Relaxed structures: CdBr2 on HfNI

In the stack, the two sheets are strained by up to about 3% to share a cell.

The stack (Br14Cd7Hf18I18N18), relaxed in r2SCAN+rVV10:
75
Lattice="10.804 0 0 -5.402 9.3565 0 0 0 27.7412" pbc="T T F"
I 1.801 1.04 6.947
I 5.402 1.04 6.947
I 9.004 1.04 6.947
I 0 4.158 6.947
I 3.601 4.158 6.947
I 7.203 4.158 6.947
I -1.8 7.277 6.947
I 1.801 7.277 6.947
I 5.402 7.277 6.947
Hf 0 0 9.164
Hf 3.602 0 9.164
Hf 7.202 0 9.164
Hf -1.8 3.119 9.164
Hf 1.801 3.12 9.164
Hf 5.402 3.119 9.164
Hf -3.601 6.237 9.164
Hf 0 6.238 9.164
Hf 3.601 6.237 9.164
N 0 2.08 9.585
N 3.602 2.08 9.586
N 7.202 2.079 9.586
N -1.799 5.198 9.586
N 1.8 5.199 9.586
N 5.402 5.197 9.585
N -3.601 8.316 9.585
N 0 8.316 9.586
N 3.601 8.317 9.585
N -0.001 0.001 11.331
N 3.602 0.001 11.334
N 7.201 0 11.334
N -1.801 3.119 11.335
N 1.801 3.12 11.334
N 5.403 3.118 11.335
N -3.599 6.236 11.333
N 0 6.237 11.336
N 3.601 6.237 11.333
Hf 0 2.079 11.755
Hf 3.601 2.08 11.756
Hf 7.203 2.079 11.756
Hf -1.8 5.198 11.757
Hf 1.801 5.198 11.757
Hf 5.403 5.198 11.755
Hf -3.601 8.317 11.754
Hf 0 8.317 11.757
Hf 3.602 8.317 11.754
I 1.793 1.044 13.962
I 5.4 1.041 13.983
I 8.999 1.032 13.966
I -0.003 4.158 13.983
I 3.604 4.158 13.98
I 7.207 4.16 13.98
I -1.799 7.285 13.973
I 1.804 7.272 13.977
I 5.408 7.277 13.951
Br 2.634 0.61 17.642
Br 9.577 1.96 17.639
Br 5.709 3.288 17.628
Br 1.853 4.627 17.628
Br -2.006 5.955 17.634
Br 1.081 8.64 17.631
Br 4.933 7.3 17.653
Cd 0.308 0.17 19.166
Cd 7.252 1.506 19.164
Cd 3.396 2.844 19.164
Cd -0.463 4.179 19.163
Cd 6.483 5.514 19.165
Cd 2.622 6.853 19.164
Cd -1.235 8.19 19.164
Br 4.941 1.062 20.692
Br 1.083 2.397 20.691
Br 8.026 3.734 20.692
Br 4.169 5.07 20.691
Br 0.31 6.408 20.69
Br -3.549 7.744 20.691
Br 3.396 9.082 20.692
